Relaxed structures from a DFT study of an ordered monolayer of the thiol C11H24S (R-SH → RS* + H*, R = undecyl, H* on a surface anion) on bare α-Al2O3(0001)

They can include metastable forms, forms that only their symmetry keeps from distorting, and reference structures, such as a clean host or a free molecule. Many lattices were held, and may come from another functional. Learned potentials proposed many of the starting structures, and made any amorphous part.

A slab (8 Al, 11 C, 24 H, 12 O and 1 S atoms), relaxed in rev-vdW-DF2 with the first 5 atoms held:
56
Lattice="4.4914 -1.5559 0 -0.8983 4.6676 0 0 0 42" pbc="T T F"
Al 0.001 0 1
O 2.917 -0.966 1.137
O 1.299 1.069 1.137
O 3.871 1.453 1.137
Al 0.899 2.593 2.002
Al 2.694 0.518 2.3
O -0.217 1.625 3.305
O 2.297 2.109 3.306
O 0.61 4.044 3.287
Al 0.004 0.001 4.18
Al 0.894 2.586 4.639
O 3.065 -1.049 5.489
O 1.104 0.933 5.51
O -0.612 3.247 5.517
Al 2.709 0.556 6.443
Al 3.501 3.114 6.777
O 4.039 -0.02 7.617
O 2.365 1.991 7.6
O 1.429 -0.477 7.882
Al 0.852 2.437 8.351
H 1.45 0.093 8.715
S 0.74 1.618 10.408
H 3.117 1.97 10.826
C 2.193 2.166 11.39
H 2.114 3.252 11.547
H 2.33 0.344 12.54
C 2.214 1.428 12.723
H -0.182 3.335 13.137
H 1.24 1.553 13.232
C 3.334 1.918 13.64
H 3.226 3.008 13.798
H 3.47 0.119 14.836
C 3.343 1.209 14.993
H 2.353 1.328 15.475
H 0.93 3.149 15.464
C -0.062 3.268 15.941
H -0.191 4.356 16.097
H 0.061 1.469 17.136
C -0.068 2.557 17.293
H 3.427 1.118 17.763
H 2.003 2.938 17.795
C 1.004 3.059 18.257
H 1.773 -0.519 18.411
H 1.12 1.263 19.457
C 0.976 2.351 19.61
H -0.032 2.457 20.056
H 3.031 2.745 20.172
C 2.017 2.864 20.602
H 2.777 -0.715 20.746
H 2.121 1.078 21.811
C 1.951 2.161 21.957
H 0.926 2.252 22.361
H -0.505 4.169 22.601
C 2.953 2.704 22.974
H 3.668 -0.895 23.178
H 2.892 2.165 23.933

A slab (8 Al, 11 C, 24 H, 12 O and 1 S atoms), relaxed in rev-vdW-DF2 with the first 5 atoms held:
56
Lattice="4.4914 -1.5559 0 -0.8983 4.6676 0 0 0 42" pbc="T T F"
Al 0.001 0 1
O 2.917 -0.966 1.137
O 1.299 1.069 1.137
O 3.871 1.453 1.137
Al 0.899 2.593 2.002
Al 2.696 0.52 2.3
O -0.219 1.624 3.306
O 2.3 2.117 3.287
O 0.619 4.044 3.305
Al -0.898 4.664 4.18
Al 0.896 2.601 4.639
O 1.153 0.983 5.489
O 3.851 1.689 5.51
O 2.221 3.576 5.515
Al 2.721 0.488 6.444
Al 0.047 0.078 6.776
O 1.558 -0.376 7.617
O 4.134 0.066 7.6
O 2.464 2.118 7.881
Al 0.783 2.709 8.349
H 2.963 1.839 8.717
S 0.081 3.221 10.39
H 4.065 -0.71 10.656
C 3.995 0.178 11.3
H 2.927 0.342 11.508
H 1.319 1.269 12.377
C 0.268 1.526 12.6
H 3.216 2.593 12.892
H 0.294 2.472 13.171
C 4.122 -1.124 13.457
H 3.058 -0.87 13.63
H 1.386 -0.038 14.633
C 0.326 0.232 14.801
H 3.249 1.313 15.14
H 0.346 1.194 15.349
C 3.259 2.282 15.676
H 2.195 2.549 15.831
H 0.508 3.38 16.876
C -0.55 3.666 17.031
H 3.255 0.096 17.444
H 0.377 -0.024 17.551
C 3.274 1.083 17.944
H 2.214 1.364 18.096
H 0.53 2.214 19.144
C 3.967 0.962 19.3
H 3.262 -1.025 19.81
H -0.478 3.518 19.773
C 3.299 -0.016 20.264
H 2.243 0.284 20.414
H 0.553 1.131 21.466
C 4.002 -0.09 21.62
H -0.417 2.483 22.046
H 2.327 2.627 22.215
C 3.308 -1.017 22.616
H 2.286 -0.664 22.838
H 3.855 -1.075 23.57

A slab (8 Al, 11 C, 24 H, 12 O and 1 S atoms), relaxed in rev-vdW-DF2 with the first 5 atoms held:
56
Lattice="4.4914 -1.5559 0 -0.8983 4.6676 0 0 0 42" pbc="T T F"
Al 0.001 0 1
O 2.917 -0.966 1.137
O 1.299 1.069 1.137
O 3.871 1.453 1.137
Al 0.899 2.593 2.002
Al 2.693 0.518 2.3
O -0.218 1.625 3.305
O 2.296 2.109 3.306
O 0.61 4.044 3.287
Al 0.003 0.001 4.18
Al 0.892 2.586 4.639
O 3.064 -1.049 5.489
O 1.104 0.934 5.511
O -0.614 3.247 5.515
Al 2.708 0.557 6.445
Al 3.502 3.114 6.775
O 4.038 -0.018 7.615
O 2.368 1.992 7.6
O 1.426 -0.48 7.882
Al 0.855 2.436 8.348
H 1.417 0.091 8.719
S 0.748 1.559 10.385
H 3.036 2.351 10.717
C 2.293 1.833 11.34
H 2.699 0.834 11.56
H 1.712 3.628 12.393
C 2.034 2.598 12.63
H 0.515 -0.011 12.984
H 1.193 2.133 13.177
C 3.271 2.625 13.527
H 3.595 1.586 13.727
H 3.633 -0.278 14.661
C 3.933 -1.326 14.854
H 1.513 0.695 15.282
H 2.173 2.876 15.372
C 0.653 0.21 15.782
H 0.063 3.828 15.954
H 0.104 1.942 16.957
C 0.387 0.884 17.126
H 3.995 -1.143 17.6
H 2.447 1.318 17.644
C 1.564 0.825 18.096
H 1.857 -0.232 18.248
H 0.968 2.522 19.297
C 1.251 1.462 19.447
H 0.355 0.974 19.879
H 3.296 1.874 20.035
C 2.396 1.383 20.454
H 2.678 0.322 20.603
H 1.814 3.082 21.651
C 2.049 2.012 21.803
H 1.118 1.554 22.186
H -0.399 3.892 22.501
C 3.155 1.873 22.848
H 3.37 0.812 23.058
H 2.873 2.353 23.798

A slab (24 Al, 22 C, 48 H, 36 O and 2 S atoms), relaxed in rev-vdW-DF2 with the first 15 atoms held:
132
Lattice="2.6948 7.7793 0 -5.3896 6.2234 0 0 0 42" pbc="T T F"
Al -0.897 4.668 1
Al -5.389 6.224 1
Al -1.796 9.335 1
O -0.621 3.009 1.137
O -2.472 5.258 1.137
O 0.401 5.737 1.137
O -4.091 7.293 1.137
O -1.519 7.677 1.137
O 1.121 8.369 1.137
O -3.37 9.925 1.137
O -0.498 10.404 1.137
O -2.417 12.344 1.137
Al 0.899 2.594 2.002
Al -3.592 4.149 2.002
Al 0.001 7.261 2.002
Al 1.793 5.185 2.301
Al -2.691 6.747 2.301
Al 0.899 9.85 2.301
O -0.219 1.626 3.285
O -2.193 3.684 3.301
O 0.626 4.042 3.279
O -3.893 5.597 3.297
O -1.131 6.278 3.325
O 1.415 6.771 3.324
O -3.09 8.324 3.302
O -0.292 8.721 3.314
O -2.006 10.954 3.303
Al -0.004 0.039 4.196
Al -0.854 4.645 4.211
Al -1.817 9.326 4.221
Al -3.597 4.153 4.512
Al -0.009 7.238 4.667
Al -4.484 8.808 4.663
O -0.635 3.224 5.456
O 0.175 5.599 5.499
O -4.288 7.147 5.499
O -1.507 7.923 5.54
O 1.297 8.265 5.48
O -3.189 9.818 5.488
O -2.43 5.111 5.622
O -0.677 10.365 5.581
O -2.313 12.489 5.653
Al -1.716 2.091 6.473
Al -2.688 6.805 6.524
Al 1.719 5.127 6.617
Al 2.581 7.799 6.825
Al -0.903 4.655 6.889
Al -1.911 9.283 6.866
Al -0.939 11.851 7.08
O -0.414 1.544 7.65
O -2.086 3.505 7.637
O 1.467 6.665 7.602
O 0.593 4.175 7.698
O -3.917 5.745 7.738
O -1.333 6.217 7.656
O -3.049 8.198 7.672
O -2.205 10.832 7.687
O -0.318 8.833 7.809
Al 0.824 2.576 8.416
Al -0.012 7.055 8.458
H -0.148 9.452 8.56
H -3.757 5.998 8.676
H 2.558 7.476 10.002
H -3.175 11.946 10.12
H -2.496 9.492 10.501
S 0.67 2.227 10.586
C 2.063 6.7 10.605
S 0.245 7.077 10.633
H -3.417 5.563 11.288
C -3.232 9.282 11.298
H -1.077 11.619 11.529
H -3.57 10.247 11.708
H -2.296 7.454 11.948
C -3.927 4.846 11.964
C -2.728 12.95 12.001
H -0.679 9.398 12.243
H 2.512 7.73 12.44
C -2.601 8.421 12.386
H -1.234 5.207 12.684
H -3.253 12.23 12.657
H -1.669 3.518 12.945
C -1.388 9.088 13.035
H -3.364 8.193 13.155
C -3.279 4.913 13.346
C -1.798 4.536 13.361
H -0.411 7.221 13.482
H -1.705 10.008 13.559
H 1.281 9.08 13.731
H -3.403 5.934 13.756
C -0.655 8.163 14.006
H -1.135 12.023 14.036
H 0.865 4.833 14.189
H 0.371 3.155 14.443
C 0.63 8.766 14.571
C 0.26 4.179 14.848
C -1.206 4.598 14.768
H -1.332 7.891 14.84
H 1.644 6.887 14.902
H 0.391 9.687 15.133
H -1.314 5.624 15.168
H -4.749 7.179 15.254
H -1.801 3.95 15.441
C 1.395 7.801 15.475
H -2.488 10.671 15.727
H -3.006 8.998 15.957
C -0.019 0.603 16.072
C 0.819 4.233 16.27
H 0.731 7.473 16.298
H -1.692 12.72 16.336
C -3.111 10.019 16.371
H -0.27 1.499 16.672
H 0.717 5.26 16.665
H -2.71 6.782 16.776
H 0.2 3.594 16.93
C -4.646 5.829 16.943
H -0.458 10.254 17.257
H -0.984 8.572 17.485
C -3.374 6.396 17.574
H -2.623 13.247 17.746
H -2.304 4.531 17.772
C -2.558 10.045 17.796
C -1.099 9.599 17.868
H -3.637 7.267 18.203
H -2.66 11.064 18.209
H -0.657 6.359 18.346
C -2.604 5.377 18.416
H -3.181 9.394 18.438
H -0.711 9.619 18.9
C -1.366 5.963 19.092
H -3.281 4.954 19.182
H -0.831 5.204 19.686
H -1.635 6.794 19.766

A slab (24 Al, 22 C, 48 H, 36 O and 2 S atoms), relaxed in rev-vdW-DF2 with the first 15 atoms held:
132
Lattice="2.6948 7.7793 0 -5.3896 6.2234 0 0 0 42" pbc="T T F"
Al -0.897 4.668 1
Al -5.389 6.224 1
Al -1.796 9.335 1
O -0.621 3.009 1.137
O -2.472 5.258 1.137
O 0.401 5.737 1.137
O -4.091 7.293 1.137
O -1.519 7.677 1.137
O 1.121 8.369 1.137
O -3.37 9.925 1.137
O -0.498 10.404 1.137
O -2.417 12.344 1.137
Al 0.899 2.594 2.002
Al -3.592 4.149 2.002
Al 0.001 7.261 2.002
Al -1.792 2.072 2.3
Al 1.792 5.186 2.3
Al -2.69 6.744 2.3
O -0.219 1.633 3.278
O -2.193 3.677 3.304
O 0.624 4.053 3.302
O -3.889 5.594 3.3
O -1.116 6.276 3.316
O 1.417 6.772 3.325
O -3.094 8.333 3.284
O -0.282 8.731 3.322
O -2 10.944 3.295
Al -0.002 0.05 4.21
Al -0.879 4.653 4.225
Al -1.826 9.313 4.193
Al -0.898 11.924 4.51
Al 0.025 7.263 4.667
Al -4.486 8.828 4.662
O -0.617 3.221 5.492
O 0.18 5.624 5.546
O -4.273 7.173 5.454
O -1.518 7.881 5.476
O 1.352 8.244 5.496
O -3.146 9.831 5.495
O -2.349 5.124 5.584
O -0.675 10.424 5.648
O -2.312 12.456 5.617
Al 1.742 5.158 6.522
Al -2.75 6.807 6.47
Al -1.707 2.04 6.612
Al -1.758 9.229 6.819
Al -0.79 4.597 6.88
Al -5.374 6.225 6.885
Al -3.501 4.157 7.076
O -3.787 5.779 7.633
O 1.573 6.624 7.648
O -2.932 8.211 7.635
O -0.22 8.83 7.594
O -0.327 1.533 7.699
O -1.99 3.565 7.687
O 0.719 4.147 7.686
O -2.114 10.854 7.732
O -1.198 6.203 7.826
Al -4.446 8.747 8.42
Al 0.196 7.361 8.453
H -1.83 6.048 8.57
H -2.417 10.878 8.667
H -1.308 9.43 9.928
H 0.349 10.035 10.205
S -3.832 8.567 10.532
S 0.162 7.625 10.622
C -0.443 9.379 10.603
H -0.862 4.439 11.078
H -2.252 11.309 11.229
H -0.604 2.041 11.596
H -3.371 4.176 11.732
C 0.253 2.708 11.774
H 0.719 4.821 11.774
C -0.166 4.172 11.898
C -0.893 9.802 11.989
C -1.461 11.223 12.002
H -1.668 9.096 12.338
H 0.717 2.38 12.72
H -2.035 6.144 12.665
H 2.041 6.959 12.702
H -0.051 9.728 12.702
C -0.811 4.455 13.261
H -4.461 5.936 13.275
H -0.439 6.584 13.259
H -1.657 3.762 13.429
C -1.285 5.897 13.442
C -2.059 11.572 13.364
C -2.586 12.999 13.482
H -2.877 10.858 13.588
H -0.069 4.218 14.051
H -1.293 11.402 14.147
H -3.116 7.832 14.231
H 0.89 8.658 14.279
H -0.211 1.42 14.819
C -1.867 6.172 14.828
H -1.508 8.305 14.785
C 2.21 7.053 14.863
H -2.706 5.478 15.029
C -2.346 7.614 14.998
C 1.677 8.473 15.036
H 1.395 6.329 15.06
H -1.1 5.951 15.596
H -2.409 13.081 15.636
H -4.217 9.526 15.753
H -0.219 10.345 15.841
H -2.61 10.062 16.25
H -1.316 3.115 16.357
C -2.914 7.923 16.384
C 1.113 8.747 16.43
C -3.425 9.358 16.509
H -3.737 7.217 16.612
H 0.304 8.021 16.648
C 0.576 10.169 16.593
H -2.135 7.739 17.15
H 0.05 5.02 17.235
H 1.9 8.561 17.187
H -1.347 12.051 17.401
H 1.652 5.622 17.663
H -2.447 4.853 17.922
C -3.973 9.709 17.892
C 0.866 4.91 17.974
C 0.022 10.46 17.987
C -3.226 4.099 18.123
H 0.619 2.767 18.166
H -0.771 9.726 18.222
H -3.174 9.58 18.649
H -1.875 2.516 18.736
H -3.627 4.29 19.131
C 0.354 5.288 19.362
H -0.046 6.315 19.379
H -0.45 4.609 19.689
H 1.163 5.231 20.109

A slab (24 Al, 22 C, 48 H, 36 O and 2 S atoms), relaxed in rev-vdW-DF2 with the first 15 atoms held:
132
Lattice="1.7966 12.4468 0 -4.4914 1.5559 0 0 0 42" pbc="T T F"
Al -4.49 1.556 1
Al -0.897 4.668 1
Al -1.796 9.335 1
O -1.574 0.59 1.137
O -3.192 2.625 1.137
O -0.621 3.009 1.137
O -2.472 5.258 1.137
O 0.401 5.737 1.137
O -1.519 7.677 1.137
O 1.121 8.369 1.137
O -0.498 10.404 1.137
O -2.417 12.344 1.137
Al -3.592 4.149 2.002
Al 0.001 7.261 2.002
Al -0.897 11.929 2.002
Al -1.8 2.065 2.294
Al -2.685 6.756 2.301
Al 0.894 9.851 2.307
O -0.197 1.62 3.299
O -2.154 3.675 3.319
O -3.861 5.589 3.303
O -1.137 6.275 3.319
O -3.1 8.334 3.3
O -0.301 8.705 3.292
O -2.017 10.965 3.303
O 0.489 11.45 3.286
O -1.188 13.414 3.312
Al -0.851 4.682 4.217
Al -1.807 9.333 4.211
Al 1.764 12.427 4.211
Al -3.566 4.145 4.509
Al -0.013 7.286 4.669
Al -0.916 11.911 4.655
O 0.201 5.625 5.48
O -1.524 7.911 5.546
O -3.206 9.861 5.492
O -0.684 10.273 5.505
O -2.425 12.608 5.486
O 0.409 12.923 5.464
O -3.342 2.665 5.605
O -0.54 3.173 5.578
O -2.349 5.07 5.643
Al -1.825 1.951 6.493
Al 0.92 9.898 6.464
Al -2.669 6.834 6.637
Al -0.831 4.792 6.846
Al -1.853 9.397 6.829
Al 1.714 12.387 6.93
Al -3.652 4.164 7.078
O -2.989 1.133 7.635
O -0.426 1.556 7.644
O -2.203 10.94 7.637
O -2.042 3.596 7.714
O -3.853 5.794 7.665
O -1.254 6.272 7.687
O -2.987 8.297 7.654
O 0.517 11.305 7.674
O -0.3 8.887 7.846
Al -0.985 12 8.408
Al 0.028 7.153 8.505
H -0.034 9.538 8.54
H -1.896 3.264 8.624
H -3.684 6.43 9.962
H -1.351 9.899 10.559
S -1.163 12.345 10.574
S 0.149 7.149 10.684
C 0.615 5.364 10.93
H -1.407 4.617 11.147
H 0.05 2.568 11.236
C -1.007 10.652 11.293
H -2.922 6.93 11.48
H 0.059 10.47 11.509
C -0.462 4.634 11.725
C -0.064 3.211 12.133
H -2.923 10.636 12.265
H -1.637 8.376 12.367
C -1.865 10.506 12.548
H -2.065 2.515 12.583
H -3.562 4.793 12.623
H -0.682 5.218 12.64
H -0.63 0.495 12.772
C -1.083 2.588 13.089
C -1.669 9.125 13.177
H -1.621 11.308 13.266
C -0.694 1.207 13.618
H 0.756 7.186 13.682
H -0.674 9.076 13.659
H -2.416 6.594 13.838
H -1.227 3.276 13.948
H -4.175 2.808 14.069
C -2.745 8.701 14.175
H -0.907 13.122 14.201
H 0.513 11.027 14.37
C -1.693 0.689 14.654
C -2.492 7.287 14.7
H -2.792 9.412 15.022
H -0.051 5.213 15.167
H -1.502 7.254 15.194
C 0.431 11.749 15.207
H -3.153 4.668 15.296
H -1.753 1.409 15.495
C -3.553 6.762 15.664
H -1.605 11.243 15.731
H 1.429 11.769 15.686
H -0.27 9.127 15.971
C -3.242 5.351 16.165
C -0.609 11.253 16.213
H -3.64 7.448 16.53
H -0.777 3.204 16.64
H -2.249 5.351 16.653
H -3.79 2.714 16.799
C -0.312 9.869 16.792
H -0.685 11.982 17.043
C 0.212 3.238 17.137
H 0.695 9.87 17.251
H -2.344 9.415 17.372
H -1.016 7.27 17.622
C -3.923 3.402 17.658
C -1.339 9.418 17.832
H 0.099 3.934 17.992
H -1.451 1.224 18.095
H -2.941 3.443 18.168
H -2.655 13.173 18.274
C -1.038 8.036 18.414
C -0.474 1.261 18.611
H -1.38 10.166 18.647
H -0.056 8.022 18.916
C 1.691 12.313 19.116
H -1.797 7.73 19.152
H -0.61 1.947 19.468
H -3.657 1.444 19.692
H 0.906 11.892 19.765

A slab (24 Al, 22 C, 48 H, 36 O and 2 S atoms), relaxed in rev-vdW-DF2 with the first 15 atoms held:
132
Lattice="1.7966 12.4468 0 -4.4914 1.5559 0 0 0 42" pbc="T T F"
Al -4.49 1.556 1
Al -0.897 4.668 1
Al -1.796 9.335 1
O -1.574 0.59 1.137
O -3.192 2.625 1.137
O -0.621 3.009 1.137
O -2.472 5.258 1.137
O 0.401 5.737 1.137
O -1.519 7.677 1.137
O 1.121 8.369 1.137
O -0.498 10.404 1.137
O -2.417 12.344 1.137
Al -3.592 4.149 2.002
Al 0.001 7.261 2.002
Al -0.897 11.929 2.002
Al -1.793 2.082 2.299
Al -2.696 6.741 2.304
Al 0.898 9.849 2.297
O -0.222 1.62 3.304
O -2.198 3.675 3.295
O -3.88 5.599 3.302
O -1.124 6.296 3.304
O -3.094 8.339 3.297
O -0.283 8.718 3.301
O -2.003 10.953 3.302
O 0.514 11.441 3.303
O -1.176 13.374 3.295
Al -4.473 1.561 4.182
Al -0.904 4.676 4.192
Al -1.799 9.319 4.188
Al -0.887 11.91 4.593
Al -3.599 4.174 4.651
Al -0.007 7.253 4.652
O -3.36 2.524 5.492
O -0.663 3.237 5.5
O 0.22 5.625 5.483
O -1.511 7.909 5.528
O -3.192 9.844 5.493
O -0.672 10.306 5.539
O -2.379 12.555 5.519
O 0.399 12.903 5.498
O -2.3 5.141 5.55
Al -1.782 2.062 6.42
Al 0.931 9.864 6.441
Al -2.704 6.743 6.572
Al -4.478 1.601 6.795
Al -0.886 4.732 6.78
Al -1.86 9.304 6.783
O -0.396 1.592 7.569
O -2.97 8.239 7.65
O -2.955 1.193 7.675
O 0.592 4.241 7.654
O -1.286 6.219 7.691
O -0.269 8.871 7.742
O -2.191 10.853 7.68
O 0.682 11.324 7.675
Al -0.899 11.963 7.775
O -2.076 3.613 7.862
Al -3.748 4.223 8.354
Al 0.022 7.098 8.429
H -0.18 9.359 8.596
H -1.611 3.24 8.678
H -4.355 1.94 9.95
S -0.06 2.786 10.416
H -1.841 6.287 10.601
S 0.198 7.646 10.569
H -0.433 12.987 10.626
C -0.116 0.99 10.837
C -1.453 0.546 11.42
C -1.229 6.782 11.374
H 0.811 10.866 11.356
H -3.81 2.389 11.581
H -1.863 7.557 11.833
H -0.048 5.058 11.906
H -1.574 10.859 11.993
C 0.464 11.621 12.088
H -1.794 1.288 12.167
H -2.526 4.59 12.255
C -0.73 5.77 12.401
C -0.819 11.125 12.758
H 1.261 11.687 12.855
C -1.883 5.005 13.053
H -0.075 9.119 13.072
H -0.127 6.292 13.168
H -0.79 3.17 13.392
H -1.26 11.944 13.361
H -2.526 5.706 13.622
H -2.525 9.027 13.588
C -0.556 9.922 13.664
H -3.281 2.76 13.759
C -1.432 3.866 13.967
C -1.803 9.372 14.354
H 0.185 10.214 14.436
C -2.611 3.103 14.575
H -1.625 1.186 14.814
H -0.793 4.264 14.78
H -0.925 7.439 14.768
H -2.313 10.185 14.906
H -3.222 3.799 15.183
H -3.387 7.219 15.195
H -2.299 13.295 15.243
C -1.479 8.226 15.313
C -2.211 1.899 15.429
C -2.705 7.602 15.979
C -1.613 13.626 16.049
H -0.783 8.593 16.093
H -1.528 2.231 16.236
H -0.681 11.686 16.295
H -1.748 5.709 16.392
H -3.274 8.382 16.52
H -3.99 1.899 16.659
H 0.258 3.871 16.763
H 1.355 9.848 16.797
C -2.348 6.464 16.936
C -1.229 12.424 16.912
C -3.561 5.781 17.567
C -2.427 11.744 17.577
H -1.688 6.852 17.738
H -0.517 12.753 17.694
H -1.499 9.812 17.847
H -2.624 3.839 17.899
H 0.348 4.967 18.144
H 1.511 10.932 18.183
H 0.52 7.983 18.386
C -3.181 4.604 18.465
C -2.041 10.555 18.459
H -4.071 4.119 18.9
C -3.241 9.891 19.133
H -1.323 10.894 19.229
H -2.537 4.933 19.298
H -2.937 9.021 19.738
H 0.726 9.042 19.797

A slab (16 Al, 11 C, 24 H, 24 O and 1 S atoms), relaxed in rev-vdW-DF2 with the first 10 atoms held:
76
Lattice="2.6948 7.7793 0 -4.4914 1.5559 0 0 0 42" pbc="T T F"
Al -4.49 1.556 1
Al -0.897 4.668 1
O -1.574 0.59 1.137
O -3.192 2.625 1.137
O -0.621 3.009 1.137
O -2.472 5.258 1.137
O 0.401 5.737 1.137
O -1.519 7.677 1.137
Al -3.592 4.149 2.002
Al 0.001 7.261 2.002
Al -1.791 2.083 2.305
Al 1.794 5.179 2.302
O -0.24 1.612 3.324
O -2.214 3.669 3.281
O 0.595 4.07 3.31
O -1.097 6.286 3.295
O 1.435 6.787 3.324
O -0.269 8.703 3.305
Al -4.446 1.561 4.243
Al -0.946 4.648 4.222
Al 0.021 7.256 4.517
Al 0.867 2.612 4.673
O -3.401 2.528 5.491
O -0.645 3.272 5.509
O -2.288 5.176 5.451
O 0.254 5.766 5.604
O -1.436 7.856 5.569
O 1.235 8.191 5.663
Al -2.703 6.643 6.507
Al -1.791 2.196 6.669
Al 0.065 0.19 6.896
Al -0.923 4.668 6.923
Al -0.042 7.331 7.091
O -1.298 6.272 7.64
O -2.962 1.163 7.687
O -0.361 1.677 7.7
O -2.132 3.649 7.681
O 0.632 4.281 7.673
O 1.561 6.746 7.725
Al 0.888 2.707 8.474
H 1.701 6.412 8.636
H -2.3 2.287 10.01
S -3.471 4.353 10.654
H 2.55 7.787 10.712
H -0.149 7.6 10.843
C -2.775 2.658 10.932
C -3.814 1.67 11.449
H -1.964 2.782 11.666
C -0.5 8.087 11.777
H -2.332 6.921 11.9
H -0.501 5.26 12.049
H -4.284 2.087 12.36
H 0.406 8.248 12.393
C -1.447 7.147 12.524
C -0.784 5.837 12.951
H -2.622 4.765 13.299
H -0.621 3.142 13.363
H -1.829 7.674 13.421
H 0.16 6.061 13.483
C -1.678 4.97 13.838
H -2.891 2.539 14.288
C -1.037 3.645 14.258
H -1.008 0.859 14.461
H -1.965 5.542 14.744
H -0.171 3.841 14.921
C -2.023 2.707 14.956
H -0.608 8.054 15.299
C -1.434 1.354 15.357
H 1.241 6.321 15.542
H -2.433 3.208 15.855
H -0.583 1.507 16.049
C 0.232 8.202 16.002
C 0.805 6.844 16.409
H 0.028 6.189 16.836
H -0.202 8.703 16.888
H 1.604 6.957 17.16

A slab (16 Al, 11 C, 24 H, 24 O and 1 S atoms), relaxed in rev-vdW-DF2 with the first 10 atoms held:
76
Lattice="2.6948 7.7793 0 -4.4914 1.5559 0 0 0 42" pbc="T T F"
Al -4.49 1.556 1
Al -0.897 4.668 1
O -1.574 0.59 1.137
O -3.192 2.625 1.137
O -0.621 3.009 1.137
O -2.472 5.258 1.137
O 0.401 5.737 1.137
O -1.519 7.677 1.137
Al -3.592 4.149 2.002
Al 0.001 7.261 2.002
Al -1.799 2.067 2.3
Al -2.689 6.75 2.303
O -0.197 1.618 3.294
O -2.157 3.675 3.322
O 0.629 4.036 3.305
O -1.137 6.28 3.323
O 1.38 6.781 3.28
O -0.303 8.738 3.31
Al -0.853 4.675 4.239
Al 2.647 7.758 4.221
Al -3.57 4.143 4.517
Al -0.03 7.282 4.673
O -1.386 0.507 5.45
O 0.197 5.64 5.489
O -1.544 7.939 5.506
O -3.336 2.654 5.606
O -0.535 3.187 5.572
O -2.356 5.077 5.656
Al -1.798 1.971 6.508
Al 1.799 5.312 6.665
Al -0.833 4.847 6.887
Al 2.681 7.777 6.927
Al 0.861 2.662 7.093
O -0.391 1.6 7.646
O -2.946 1.151 7.659
O -2.029 3.63 7.724
O 0.633 4.275 7.683
O -1.264 6.337 7.682
O 1.472 6.765 7.696
Al -0.022 7.352 8.471
H -1.889 3.315 8.643
H -2.36 6.556 9.976
H -1.038 4.474 10.582
S -0.14 7.362 10.659
H -3.527 4.236 10.784
C -1.76 6.497 10.896
C -1.586 5.054 11.354
C -2.922 4.388 11.703
H -2.3 7.077 11.66
H -2.213 2.333 11.823
H -0.183 0.602 11.993
H -0.93 5.038 12.246
H 0.981 3.528 12.331
C -2.761 3.063 12.448
C -4.09 2.448 12.888
H -2.127 3.24 13.34
H 1.311 6.66 13.315
H -0.6 8.26 13.259
H -0.202 1.658 13.413
C -1.222 9.005 13.789
H -1.767 6.337 14.22
C 1.95 6.796 14.21
H 0.203 4.635 14.406
H -3.343 1.512 14.694
C -2.341 7.001 14.897
H 1.389 7.478 14.877
H -2.852 4.294 15.21
C 0.851 4.746 15.298
H -0.881 2.527 15.471
H -1.705 7.134 15.794
C 1.081 3.37 15.925
H 0.285 5.386 16.002
C -0.209 2.66 16.335
H -0.006 1.661 16.753
H -2.751 5.036 16.807
H -0.759 3.24 17.094

A slab (16 Al, 11 C, 24 H, 24 O and 1 S atoms), relaxed in rev-vdW-DF2 with the first 10 atoms held:
76
Lattice="2.6948 7.7793 0 -4.4914 1.5559 0 0 0 42" pbc="T T F"
Al -4.49 1.556 1
Al -0.897 4.668 1
O -1.574 0.59 1.137
O -3.192 2.625 1.137
O -0.621 3.009 1.137
O -2.472 5.258 1.137
O 0.401 5.737 1.137
O -1.519 7.677 1.137
Al -3.592 4.149 2.002
Al 0.001 7.261 2.002
Al -1.797 2.071 2.299
Al -2.69 6.744 2.305
O -0.197 1.616 3.287
O -2.161 3.665 3.332
O 0.616 4.034 3.304
O -1.126 6.28 3.308
O 1.384 6.781 3.284
O -0.286 8.737 3.308
Al 2.663 7.763 4.182
Al -0.869 4.685 4.255
Al -3.575 4.152 4.536
Al 0.004 7.258 4.674
O -1.363 0.516 5.476
O 0.207 5.609 5.497
O -1.532 7.903 5.458
O -3.384 2.632 5.612
O -0.507 3.134 5.606
O -2.323 5.103 5.585
Al -1.816 2.05 6.528
Al -2.669 6.779 6.603
Al -1.792 9.239 6.79
Al -0.832 4.741 6.95
Al -3.519 4.161 7.21
O -2.949 1.104 7.595
O 1.513 6.698 7.612
O -1.974 3.539 7.656
O 0.689 4.23 7.697
O -1.229 6.289 7.702
O -0.347 1.497 7.756
Al 0.042 7.324 8.363
H -0.666 1.328 8.706
H -2.364 7.509 9.938
S 0.776 7.932 10.375
H -0.189 5.096 10.468
H -2.799 5.058 10.733
C 1.568 6.32 10.811
C 0.558 5.274 11.266
H -0.559 2.722 11.585
C 1.232 3.95 11.637
H -2.192 8.092 11.604
H -3.216 2.641 11.866
H -0.005 5.662 12.135
C 0.266 2.959 12.285
H -2.425 5.706 12.337
C -3.558 3.219 12.746
H -0.909 0.573 13.03
H -0.209 3.451 13.156
H -0.7 8.296 13.194
H -2.645 3.463 13.322
C 0.013 0.792 13.601
H 1.496 6.138 14.052
C -1.149 8.813 14.064
H -1.089 6.043 14.32
H -0.317 1.37 14.488
C -2.152 7.881 14.745
H -3.002 1.248 14.751
H 1.073 3.885 15.057
C -1.565 6.541 15.189
H -1.568 3.728 15.382
H 1.895 6.839 15.621
C -2.61 5.602 15.794
H -0.751 6.713 15.919
C -2.039 4.253 16.23
H -2.823 3.593 16.636
H 1.405 4.544 16.659
H -1.267 4.379 17.007
